Relaxed structures from a DFT study of these cases:
- H2 adsorbed on amorphous SiO2 with 4.1 OH per nm², carrying the product of Ru(chd)(CO)3 → Ru(chd)(CO)2* + CO
- the reaction Ru(chd)(CO)2* + H2 → Ru(chd)(CO)2(H2) (which leaves the surface) on amorphous SiO2 with 4.1 OH per nm², carrying the product of Ru(chd)(CO)3 → Ru(chd)(CO)2* + CO
- the reaction Ru(chd)(CO)2* + H2 → Ru(chd)(CO)(H2)* + CO (with the co-reactant's H-H bond parted) on amorphous SiO2 with 4.1 OH per nm², carrying the product of Ru(chd)(CO)3 → Ru(chd)(CO)2* + CO
- the reaction Ru(chd)(CO)2* + H2 → RuH(CO)2(chd·H)* on amorphous SiO2 with 4.1 OH per nm², carrying the product of Ru(chd)(CO)3 → Ru(chd)(CO)2* + CO

They can include metastable forms and reference structures, such as a clean host or a free molecule. Learned potentials proposed many of the starting structures, and made any amorphous part.

A slab (C8H20O62RuSi29), relaxed in r2SCAN+rVV10 with the first 34 atoms held:
120
Lattice="12.0481 0 0 -0.1842 12.0409 0 0 0 27.5" pbc="T T F"
H 6.495 8.504 6
H 1.397 2.37 6.221
H 5.891 4.253 6.189
H 11.44 11.547 6.235
O 0.269 11.591 6.618
O 0.771 2.226 6.933
O 8.161 3.645 7.092
H 10.633 4.226 7.212
Si 6.606 3.958 7.436
Si 6.571 8.685 7.449
Si 0.771 0.764 7.654
O 7.192 10.182 7.743
H 2.94 4.14 7.884
Si 9.444 3.98 8.027
O 5.941 2.668 8.148
O 7.549 7.546 8.092
O 5.076 8.57 8.086
O 2.237 0.405 8.21
O 6.488 5.182 8.481
O 9.145 0.083 8.704
O 11.695 0.874 8.784
O 9.067 5.368 8.81
O 3.884 10.753 8.875
O 9.703 2.679 8.951
Si 7.654 6.183 8.968
Si 7.948 10.878 9
Si 3.326 0.06 9.347
Si 10.2 1.178 9.301
Si 4.285 9.267 9.312
O 8.806 9.659 9.647
O 2.968 8.441 9.835
O 6.863 11.426 10.101
O 5.329 9.28 10.562
O 2.308 11.819 10.685
Si 3.008 4.294 9.331
O 2.992 5.889 9.477
O 4.472 1.167 9.664
Si 5.367 2.52 9.673
O 4.38 3.75 9.986
O 1.802 3.58 10.15
O 7.311 6.42 10.533
Si 2.844 7.026 10.583
O 6.52 2.647 10.826
O 10.356 1.09 10.9
Si 9.198 9.468 11.213
O 1.404 6.806 11.303
O 10.696 9.968 11.475
O 11.73 3.269 11.565
O 4.128 7.036 11.587
Si 1.297 3.306 11.667
O 8.994 7.955 11.711
Si 7.114 11.491 11.707
O 9.054 3.178 11.789
Si 10.456 2.347 11.923
Si 4.957 8.41 11.914
O 7.972 0.869 11.994
Si 7.616 2.436 12.012
Si 7.644 7.085 11.961
Si 2.012 0.284 12.138
O 8.196 10.37 12.104
O 1.954 1.917 12.223
O 0.336 11.779 12.334
O 6.404 8.011 12.486
O 1.689 4.572 12.635
O 5.883 11.34 12.748
Si 1.172 6.117 12.758
Si 11.474 10.534 12.769
O 3.968 9.27 12.855
O 7.904 6.047 13.165
O 0.316 9.283 13.271
O 2.751 11.628 13.278
O 10.737 1.785 13.404
O 11.702 6.139 13.356
O 7.169 2.721 13.546
O 1.969 7.136 13.755
O 10.454 11.145 13.886
Si 3.365 10.284 13.965
Si 10.342 0.619 14.446
H 4.54 2.553 14.406
Si 1.184 8.444 14.356
Si 5.953 11.288 14.404
H 8.005 10.446 14.622
O 8.756 0.736 14.698
H 5.179 4.98 14.676
Si 8.19 6.491 14.721
O 9.652 7.235 14.717
Si 11.141 6.643 14.819
Si 7.496 1.778 14.864
O 2.286 9.49 14.892
O 7.102 10.239 14.887
O 4.557 10.708 14.945
O 6.26 0.739 14.983
C 3.925 3.215 15.002
H 1.151 3.946 15.024
H 6.989 8.377 15.119
C 4.287 4.593 15.156
O 7.043 7.43 15.326
O 0.103 7.803 15.388
O 8.286 5.157 15.636
H 2.549 1.715 15.674
C 2.795 2.77 15.709
O 11.239 0.92 15.76
O 11.021 5.386 15.849
H 11.701 4.705 15.86
C 1.662 3.738 15.979
H 9.183 4.996 15.973
H 7.671 3.618 16.08
C 3.575 5.377 16.065
O 7.745 2.649 16.169
H 3.969 6.357 16.308
H 1.534 5.876 16.503
H 11.063 0.436 16.568
H 0.936 3.27 16.65
C 2.219 5.025 16.601
Ru 4.394 3.522 17.096
C 4.947 1.847 17.704
H 2.301 4.876 17.699
O 5.335 0.808 18.015
C 5.87 4.317 17.958
O 6.817 4.763 18.437

A slab (C7H22O61RuSi29), relaxed in r2SCAN+rVV10 with the first 34 atoms held:
120
Lattice="12.0481 0 0 -0.1842 12.0409 0 0 0 27.5" pbc="T T F"
H 6.495 8.504 6
H 1.397 2.37 6.221
H 5.891 4.253 6.189
H 11.44 11.547 6.235
O 0.269 11.591 6.618
O 0.771 2.226 6.933
O 8.161 3.645 7.092
H 10.633 4.226 7.212
Si 6.606 3.958 7.436
Si 6.571 8.685 7.449
Si 0.771 0.764 7.654
O 7.192 10.182 7.743
H 2.94 4.14 7.884
Si 9.444 3.98 8.027
O 5.941 2.668 8.148
O 7.549 7.546 8.092
O 5.076 8.57 8.086
O 2.237 0.405 8.21
O 6.488 5.182 8.481
O 9.145 0.083 8.704
O 11.695 0.874 8.784
O 9.067 5.368 8.81
O 3.884 10.753 8.875
O 9.703 2.679 8.951
Si 7.654 6.183 8.968
Si 7.948 10.878 9
Si 3.326 0.06 9.347
Si 10.2 1.178 9.301
Si 4.285 9.267 9.312
O 8.806 9.659 9.647
O 2.968 8.441 9.835
O 6.863 11.426 10.101
O 5.329 9.28 10.562
O 2.308 11.819 10.685
Si 3.026 4.3 9.329
O 3.022 5.896 9.456
O 4.469 1.165 9.659
Si 5.366 2.512 9.666
O 4.395 3.751 9.989
O 1.819 3.599 10.151
O 7.317 6.422 10.533
Si 2.847 7.02 10.572
O 6.537 2.602 10.796
O 10.349 1.101 10.904
Si 9.195 9.47 11.216
O 1.397 6.783 11.266
O 11.732 3.298 11.514
O 10.667 10.019 11.516
O 4.128 7.03 11.581
Si 1.3 3.323 11.663
O 8.999 7.956 11.718
Si 7.102 11.482 11.704
O 9.04 3.178 11.766
Si 10.463 2.382 11.899
Si 4.955 8.402 11.913
Si 7.614 2.424 11.996
Si 7.651 7.079 11.965
Si 2.007 0.289 12.141
O 7.962 0.848 12.066
O 8.169 10.349 12.105
O 1.941 1.922 12.207
O 0.33 11.797 12.38
O 6.401 7.99 12.495
O 1.686 4.585 12.64
Si 1.167 6.133 12.741
O 5.855 11.287 12.711
O 3.957 9.259 12.847
Si 11.395 10.615 12.831
O 7.936 6.025 13.152
O 2.768 11.635 13.267
O 10.76 1.877 13.393
O 11.708 6.135 13.362
O 0.172 9.351 13.408
O 7.113 2.768 13.497
O 1.938 7.215 13.69
O 10.327 11.294 13.88
Si 3.364 10.283 13.956
H 4.374 2.344 14.061
Si 1.144 8.478 14.372
H 7.988 10.251 14.36
Si 5.972 11.213 14.361
Si 10.341 0.778 14.491
H 5.472 4.595 14.509
Si 8.244 6.384 14.721
C 3.985 3.024 14.807
O 9.687 7.148 14.765
O 7.141 10.176 14.817
O 6.324 0.66 14.91
O 8.821 1.136 14.912
Si 7.369 1.872 14.851
Si 11.192 6.594 14.856
O 2.265 9.517 14.877
O 4.576 10.67 14.932
C 4.549 4.329 15.017
H 1.269 3.843 15.215
H 6.985 8.205 15.191
O 7.086 7.263 15.393
O 0.137 7.76 15.429
O 8.397 4.992 15.558
O 11.36 0.99 15.727
H 2.574 1.673 15.706
C 2.958 2.69 15.729
H 9.3 4.86 15.899
O 11.111 5.318 15.864
H 2.08 5.915 15.917
H 11.882 4.754 16.003
C 4.051 5.132 16.032
O 7.056 2.824 16.122
C 1.933 3.747 16.091
H 7.463 3.719 16.066
H 4.606 6.026 16.291
C 2.596 5.095 16.433
H 11.293 0.439 16.509
Ru 4.804 3.011 16.838
H 1.324 3.388 16.926
C 4.877 1.308 17.502
H 2.504 5.311 17.498
O 4.882 0.219 17.888
H 3.728 3.265 17.941
H 5.438 3.608 18.208

A slab (C8H20O62RuSi29), relaxed in r2SCAN+rVV10 with the first 34 atoms held:
120
Lattice="12.0481 0 0 -0.1842 12.0409 0 0 0 27.5" pbc="T T F"
H 6.495 8.504 6
H 1.397 2.37 6.221
H 5.891 4.253 6.189
H 11.44 11.547 6.235
O 0.269 11.591 6.618
O 0.771 2.226 6.933
O 8.161 3.645 7.092
H 10.633 4.226 7.212
Si 6.606 3.958 7.436
Si 6.571 8.685 7.449
Si 0.771 0.764 7.654
O 7.192 10.182 7.743
H 2.94 4.14 7.884
Si 9.444 3.98 8.027
O 5.941 2.668 8.148
O 7.549 7.546 8.092
O 5.076 8.57 8.086
O 2.237 0.405 8.21
O 6.488 5.182 8.481
O 9.145 0.083 8.704
O 11.695 0.874 8.784
O 9.067 5.368 8.81
O 3.884 10.753 8.875
O 9.703 2.679 8.951
Si 7.654 6.183 8.968
Si 7.948 10.878 9
Si 3.326 0.06 9.347
Si 10.2 1.178 9.301
Si 4.285 9.267 9.312
O 8.806 9.659 9.647
O 2.968 8.441 9.835
O 6.863 11.426 10.101
O 5.329 9.28 10.562
O 2.308 11.819 10.685
Si 3.025 4.298 9.327
O 3.034 5.894 9.447
O 4.471 1.163 9.659
Si 5.365 2.512 9.664
O 4.391 3.747 9.991
O 1.817 3.596 10.149
O 7.326 6.418 10.539
Si 2.85 7.016 10.563
O 6.538 2.612 10.792
O 10.351 1.099 10.903
O 1.395 6.768 11.241
Si 9.193 9.475 11.218
O 11.738 3.285 11.528
O 10.669 10.02 11.513
O 4.126 7.028 11.578
Si 1.306 3.318 11.663
O 9 7.962 11.72
Si 7.102 11.491 11.703
O 9.045 3.186 11.756
Si 10.46 2.378 11.902
Si 4.957 8.399 11.912
Si 7.618 2.435 11.988
Si 7.656 7.08 11.971
Si 2.011 0.286 12.142
O 7.964 0.86 12.052
O 8.168 10.356 12.105
O 1.955 1.921 12.214
O 0.332 11.798 12.385
O 6.402 7.988 12.494
O 1.698 4.582 12.632
Si 1.173 6.127 12.721
O 5.855 11.317 12.716
O 3.967 9.261 12.847
Si 11.4 10.61 12.829
O 7.946 6.046 13.175
O 11.719 6.127 13.347
O 2.771 11.631 13.267
O 10.73 1.868 13.4
O 0.178 9.349 13.408
O 7.119 2.783 13.488
O 1.943 7.221 13.654
H 4.525 3.362 13.919
O 10.329 11.277 13.879
Si 3.372 10.281 13.956
Si 1.158 8.473 14.362
H 8.011 10.381 14.41
Si 5.955 11.266 14.367
Si 10.307 0.757 14.485
H 5.687 5.375 14.744
Si 8.27 6.427 14.737
Si 7.352 1.877 14.837
C 4.16 3.888 14.797
Si 11.228 6.58 14.849
O 9.732 7.147 14.766
O 7.154 10.273 14.842
O 6.233 0.728 14.914
O 8.763 1.058 14.861
O 2.275 9.51 14.874
O 4.579 10.673 14.937
H 3.679 6.87 15.238
H 7.077 8.308 15.187
H 2.648 2.401 15.331
C 4.82 5.047 15.308
O 7.162 7.368 15.404
O 0.173 7.742 15.426
C 3.148 3.326 15.598
O 8.404 5.043 15.596
O 11.289 0.989 15.746
O 11.159 5.295 15.849
H 9.302 4.902 15.943
H 7.529 3.732 16.028
C 4.035 6.153 15.986
O 7.142 2.827 16.123
H 11.952 4.811 16.096
H 1.904 5.87 16.316
H 11.226 0.426 16.519
H 4.705 6.705 16.646
Ru 4.945 3.406 16.816
C 2.94 4.05 16.842
C 2.855 5.567 16.778
H 2.273 3.585 17.565
C 4.631 1.846 17.817
H 2.833 5.971 17.793
C 5.614 4.447 18.238
O 4.396 0.892 18.419
O 5.828 5.163 19.115

A slab (C8H22O62RuSi29), relaxed in r2SCAN+rVV10 with the first 34 atoms held:
122
Lattice="12.0481 0 0 -0.1842 12.0409 0 0 0 27.5" pbc="T T F"
H 6.495 8.504 6
H 1.397 2.37 6.221
H 5.891 4.253 6.189
H 11.44 11.547 6.235
O 0.269 11.591 6.618
O 0.771 2.226 6.933
O 8.161 3.645 7.092
H 10.633 4.226 7.212
Si 6.606 3.958 7.436
Si 6.571 8.685 7.449
Si 0.771 0.764 7.654
O 7.192 10.182 7.743
H 2.94 4.14 7.884
Si 9.444 3.98 8.027
O 5.941 2.668 8.148
O 7.549 7.546 8.092
O 5.076 8.57 8.086
O 2.237 0.405 8.21
O 6.488 5.182 8.481
O 9.145 0.083 8.704
O 11.695 0.874 8.784
O 9.067 5.368 8.81
O 3.884 10.753 8.875
O 9.703 2.679 8.951
Si 7.654 6.183 8.968
Si 7.948 10.878 9
Si 3.326 0.06 9.347
Si 10.2 1.178 9.301
Si 4.285 9.267 9.312
O 8.806 9.659 9.647
O 2.968 8.441 9.835
O 6.863 11.426 10.101
O 5.329 9.28 10.562
O 2.308 11.819 10.685
Si 3.024 4.298 9.327
O 3.034 5.895 9.448
O 4.471 1.163 9.66
Si 5.365 2.512 9.665
O 4.391 3.747 9.991
O 1.816 3.598 10.151
O 7.326 6.418 10.539
Si 2.85 7.017 10.564
O 6.538 2.613 10.792
O 10.352 1.099 10.904
O 1.395 6.769 11.243
Si 9.194 9.474 11.216
O 11.739 3.284 11.533
O 10.673 10.016 11.505
O 4.125 7.029 11.58
Si 1.307 3.319 11.666
O 9.001 7.961 11.72
Si 7.105 11.489 11.704
O 9.047 3.186 11.755
Si 10.461 2.377 11.905
Si 4.957 8.4 11.912
O 7.965 0.86 12.049
Si 7.619 2.435 11.986
Si 7.656 7.08 11.972
Si 2.012 0.288 12.142
O 8.171 10.356 12.104
O 1.958 1.923 12.214
O 0.332 11.8 12.381
O 6.402 7.989 12.494
O 1.698 4.583 12.636
Si 1.173 6.128 12.723
O 5.859 11.317 12.719
O 3.967 9.262 12.847
Si 11.401 10.609 12.82
O 7.946 6.048 13.176
O 2.771 11.633 13.267
O 10.727 1.868 13.404
O 11.719 6.13 13.35
O 0.18 9.35 13.402
O 7.124 2.782 13.488
O 1.942 7.223 13.656
H 4.537 3.333 13.927
O 10.327 11.274 13.867
Si 3.372 10.283 13.955
Si 1.158 8.477 14.36
Si 5.955 11.269 14.37
Si 10.307 0.749 14.482
H 8.025 10.41 14.474
H 5.688 5.362 14.724
Si 8.269 6.432 14.738
Si 7.357 1.875 14.837
C 4.172 3.865 14.8
O 9.731 7.154 14.765
O 6.231 0.732 14.917
O 8.761 1.043 14.858
Si 11.227 6.586 14.851
O 2.275 9.514 14.874
O 7.149 10.275 14.855
O 4.578 10.674 14.937
H 3.683 6.857 15.222
H 7.078 8.313 15.186
C 4.825 5.034 15.296
H 2.675 2.371 15.358
O 7.161 7.373 15.405
O 0.17 7.751 15.426
C 3.168 3.302 15.612
O 8.407 5.05 15.598
O 11.286 0.968 15.747
H 9.304 4.913 15.949
O 11.157 5.306 15.856
H 7.546 3.733 16.023
C 4.039 6.141 15.971
O 7.159 2.828 16.123
H 11.951 4.83 16.115
H 1.908 5.84 16.285
H 11.224 0.377 16.5
H 10.011 9.992 16.546
H 4.707 6.694 16.631
Ru 4.968 3.41 16.821
C 2.958 4.039 16.848
C 2.859 5.554 16.762
H 9.421 10.295 16.883
H 2.296 3.579 17.579
C 4.682 1.859 17.845
H 2.822 5.975 17.77
C 5.634 4.478 18.223
O 4.476 0.905 18.458
O 5.845 5.214 19.085

A slab (C8H22O62RuSi29), relaxed in r2SCAN+rVV10 with the first 34 atoms held:
122
Lattice="12.0481 0 0 -0.1842 12.0409 0 0 0 27.5" pbc="T T F"
H 6.495 8.504 6
H 1.397 2.37 6.221
H 5.891 4.253 6.189
H 11.44 11.547 6.235
O 0.269 11.591 6.618
O 0.771 2.226 6.933
O 8.161 3.645 7.092
H 10.633 4.226 7.212
Si 6.606 3.958 7.436
Si 6.571 8.685 7.449
Si 0.771 0.764 7.654
O 7.192 10.182 7.743
H 2.94 4.14 7.884
Si 9.444 3.98 8.027
O 5.941 2.668 8.148
O 7.549 7.546 8.092
O 5.076 8.57 8.086
O 2.237 0.405 8.21
O 6.488 5.182 8.481
O 9.145 0.083 8.704
O 11.695 0.874 8.784
O 9.067 5.368 8.81
O 3.884 10.753 8.875
O 9.703 2.679 8.951
Si 7.654 6.183 8.968
Si 7.948 10.878 9
Si 3.326 0.06 9.347
Si 10.2 1.178 9.301
Si 4.285 9.267 9.312
O 8.806 9.659 9.647
O 2.968 8.441 9.835
O 6.863 11.426 10.101
O 5.329 9.28 10.562
O 2.308 11.819 10.685
Si 3.025 4.298 9.327
O 3.035 5.894 9.447
O 4.471 1.163 9.659
Si 5.365 2.512 9.664
O 4.391 3.746 9.991
O 1.816 3.597 10.15
O 7.326 6.418 10.539
Si 2.851 7.016 10.563
O 6.538 2.61 10.792
O 10.351 1.099 10.903
O 1.395 6.769 11.24
Si 9.193 9.474 11.217
O 11.738 3.285 11.529
O 10.669 10.02 11.511
O 4.126 7.029 11.579
Si 1.306 3.319 11.664
O 9 7.961 11.721
Si 7.103 11.49 11.703
O 9.045 3.186 11.757
Si 10.461 2.378 11.903
Si 4.957 8.399 11.912
Si 7.618 2.434 11.988
Si 7.656 7.078 11.972
Si 2.011 0.288 12.142
O 7.965 0.859 12.052
O 8.167 10.355 12.105
O 1.956 1.923 12.213
O 0.331 11.801 12.383
O 6.402 7.987 12.494
O 1.696 4.583 12.633
Si 1.171 6.129 12.72
O 5.856 11.317 12.716
O 3.968 9.262 12.847
Si 11.399 10.611 12.826
O 7.946 6.043 13.174
O 11.717 6.133 13.345
O 2.771 11.632 13.266
O 10.73 1.868 13.401
O 0.179 9.351 13.404
O 7.118 2.781 13.488
O 1.942 7.223 13.653
H 4.513 3.335 13.939
O 10.326 11.277 13.875
Si 3.372 10.282 13.955
Si 1.158 8.476 14.36
H 8.008 10.374 14.402
Si 5.956 11.265 14.367
Si 10.306 0.756 14.483
H 5.679 5.36 14.725
Si 8.271 6.421 14.737
Si 7.352 1.876 14.838
C 4.154 3.873 14.812
Si 11.228 6.584 14.848
O 9.73 7.147 14.764
O 7.154 10.27 14.84
O 6.235 0.726 14.917
O 8.765 1.061 14.865
O 2.275 9.513 14.873
O 4.579 10.674 14.937
H 3.683 6.867 15.225
H 7.075 8.298 15.19
C 4.816 5.04 15.3
H 2.65 2.391 15.38
O 7.16 7.358 15.407
O 0.171 7.749 15.425
C 3.151 3.319 15.631
O 8.409 5.037 15.593
O 11.293 0.978 15.743
O 11.165 5.302 15.849
H 7.535 3.729 16.028
H 9.302 4.895 15.954
C 4.039 6.153 15.975
O 7.136 2.829 16.122
H 11.964 4.853 16.138
H 1.91 5.868 16.307
H 11.224 0.414 16.515
H 4.715 6.706 16.629
Ru 4.958 3.42 16.831
C 2.861 5.576 16.777
C 2.951 4.06 16.866
H 10.12 2.917 17.36
H 2.29 3.606 17.601
H 9.612 3.167 17.843
H 2.836 5.998 17.784
C 4.662 1.878 17.865
C 5.646 4.486 18.224
O 4.443 0.934 18.489
O 5.878 5.221 19.081

A slab (C8H20O62RuSi29), relaxed in r2SCAN+rVV10 with the first 34 atoms held:
120
Lattice="12.0481 0 0 -0.1842 12.0409 0 0 0 27.5" pbc="T T F"
H 6.495 8.504 6
H 1.397 2.37 6.221
H 5.891 4.253 6.189
H 11.44 11.547 6.236
O 0.269 11.59 6.618
O 0.771 2.226 6.933
O 8.161 3.645 7.092
H 10.634 4.226 7.212
Si 6.606 3.958 7.436
Si 6.571 8.685 7.449
Si 0.771 0.764 7.654
O 7.192 10.182 7.744
H 2.94 4.14 7.884
Si 9.444 3.98 8.027
O 5.941 2.668 8.148
O 7.549 7.546 8.092
O 5.076 8.57 8.086
O 2.237 0.405 8.21
O 6.488 5.182 8.481
O 9.145 0.083 8.704
O 11.695 0.874 8.784
O 9.067 5.368 8.81
O 3.884 10.753 8.875
O 9.703 2.679 8.951
Si 7.654 6.183 8.968
Si 7.948 10.878 9
Si 3.326 0.06 9.346
Si 10.2 1.178 9.301
Si 4.285 9.267 9.312
O 8.806 9.659 9.647
O 2.968 8.441 9.835
O 6.863 11.426 10.101
O 5.329 9.28 10.562
O 2.308 11.819 10.685
Si 3.022 4.298 9.328
O 3.022 5.894 9.454
O 4.47 1.164 9.659
Si 5.365 2.513 9.665
O 4.391 3.749 9.99
O 1.816 3.595 10.151
O 7.321 6.42 10.534
Si 2.848 7.018 10.569
O 6.538 2.605 10.794
O 10.35 1.101 10.904
Si 9.195 9.471 11.217
O 1.398 6.78 11.262
O 11.734 3.291 11.526
O 10.669 10.017 11.519
O 4.13 7.026 11.577
Si 1.303 3.319 11.665
O 9.002 7.957 11.716
Si 7.103 11.486 11.703
O 9.041 3.18 11.769
Si 10.462 2.378 11.905
Si 4.96 8.397 11.91
Si 7.613 2.429 11.994
Si 7.657 7.076 11.965
Si 2.008 0.286 12.142
O 7.963 0.853 12.061
O 8.167 10.35 12.105
O 1.948 1.92 12.209
O 0.332 11.792 12.387
O 6.406 7.987 12.492
O 1.696 4.583 12.636
Si 1.174 6.13 12.739
O 5.856 11.304 12.715
Si 11.396 10.608 12.837
O 3.97 9.254 12.85
O 7.946 6.027 13.153
O 2.772 11.626 13.262
O 10.747 1.867 13.399
O 11.718 6.133 13.363
O 0.171 9.346 13.419
O 7.102 2.772 13.492
O 1.95 7.217 13.681
O 10.322 11.285 13.88
Si 3.369 10.276 13.953
H 4.361 2.42 14.19
Si 1.152 8.471 14.375
H 7.997 10.305 14.378
Si 5.966 11.239 14.364
Si 10.321 0.766 14.492
Si 8.254 6.393 14.72
Si 7.355 1.88 14.848
H 4.427 4.829 14.803
O 9.706 7.14 14.763
O 7.148 10.224 14.831
O 6.279 0.691 14.922
O 8.79 1.108 14.893
Si 11.21 6.584 14.862
O 2.271 9.514 14.878
O 4.575 10.676 14.935
C 3.82 2.786 15.057
H 7.013 8.231 15.186
H 1.917 5.068 15.294
C 3.848 4.158 15.434
O 7.109 7.29 15.388
O 0.16 7.744 15.438
O 8.394 5.003 15.566
O 11.321 0.976 15.744
H 3.241 0.813 15.807
H 9.29 4.865 15.92
O 11.126 5.309 15.87
C 3.242 1.883 15.973
H 7.445 3.742 16.038
O 7.068 2.834 16.121
C 2.623 4.772 16.085
H 11.923 4.846 16.158
H 11.212 0.453 16.539
H 2.904 5.692 16.6
H 0.955 3.472 16.694
Ru 4.845 2.903 17.023
C 1.951 3.783 17.054
C 2.784 2.525 17.194
H 2.461 1.863 17.993
H 1.806 4.238 18.037
C 5.288 1.55 18.242
C 5.1 4.335 18.211
O 5.061 5.222 18.947
O 5.509 0.709 18.997
